Relaxed crystal structures

Hf2Ta2N3 (R-3m), no spin, relaxed in r2SCAN:
{"group": "R-3m", "cell": {"a": 3.139, "c": 30.404}, "sites": [["Ta", "6c", 0, 0, 0.1275], ["Hf", "6c", 0, 0, 0.2893], ["N", "3a", 0, 0, 0], ["N", "6c", 0, 0, 0.4208]]}

Hf2Nb2N3 (R-3m), relaxed in r2SCAN:
{"group": "R-3m", "cell": {"a": 3.173, "c": 30.25}, "sites": [["Nb", "6c", 0, 0, 0.1256], ["Hf", "6c", 0, 0, 0.2882], ["N", "3a", 0, 0, 0], ["N", "6c", 0, 0, 0.419]]}

Hf2Nb2N3 (R-3m), no spin, relaxed in r2SCAN:
{"group": "R-3m", "cell": {"a": 3.176, "c": 30.151}, "sites": [["Nb", "6c", 0, 0, 0.1262], ["Hf", "6c", 0, 0, 0.3791], ["N", "3a", 0, 0, 0], ["N", "6c", 0, 0, 0.2483]]}

Hf3Nb2N4 (R-3m), relaxed in r2SCAN:
{"group": "R-3m", "cell": {"a": 3.152, "c": 38.625}, "sites": [["Hf", "3a", 0, 0, 0], ["Hf", "6c", 0, 0, 0.4025], ["Nb", "6c", 0, 0, 0.1988], ["N", "6c", 0, 0, 0.2984], ["N", "6c", 0, 0, 0.1015]]}

Hf3Ta2N4 (R-3m), no spin, relaxed in r2SCAN:
{"group": "R-3m", "cell": {"a": 3.135, "c": 38.692}, "sites": [["Hf", "3a", 0, 0, 0], ["Hf", "6c", 0, 0, 0.4024], ["Ta", "6c", 0, 0, 0.1982], ["N", "6c", 0, 0, 0.2982], ["N", "6c", 0, 0, 0.102]]}

Hf4Nb2N5 (R-3m), relaxed in r2SCAN:
{"group": "R-3m", "cell": {"a": 3.178, "c": 46.007}, "sites": [["Hf", "6c", 0, 0, 0.3611], ["Hf", "6c", 0, 0, 0.0864], ["Nb", "6c", 0, 0, 0.1934], ["N", "3a", 0, 0, 0], ["N", "6c", 0, 0, 0.276], ["N", "6c", 0, 0, 0.4468]]}

Hf4Ta2N5 (R-3m), relaxed in r2SCAN:
{"group": "R-3m", "cell": {"a": 3.159, "c": 46.125}, "sites": [["Hf", "6c", 0, 0, 0.3617], ["Hf", "6c", 0, 0, 0.0862], ["Ta", "6c", 0, 0, 0.1924], ["N", "3a", 0, 0, 0], ["N", "6c", 0, 0, 0.2758], ["N", "6c", 0, 0, 0.4479]]}

ScHf2Nb2N4 (R-3m), relaxed in r2SCAN:
{"group": "R-3m", "cell": {"a": 3.156, "c": 38.311}, "sites": [["Sc", "3a", 0, 0, 0], ["Hf", "6c", 0, 0, 0.4024], ["Nb", "6c", 0, 0, 0.1988], ["N", "6c", 0, 0, 0.2986], ["N", "6c", 0, 0, 0.1014]]}

ScHf2Ta2N4 (R-3m), relaxed in r2SCAN:
{"group": "R-3m", "cell": {"a": 3.136, "c": 38.457}, "sites": [["Sc", "3a", 0, 0, 0], ["Hf", "6c", 0, 0, 0.4021], ["Ta", "6c", 0, 0, 0.1983], ["N", "6c", 0, 0, 0.2984], ["N", "6c", 0, 0, 0.1017]]}
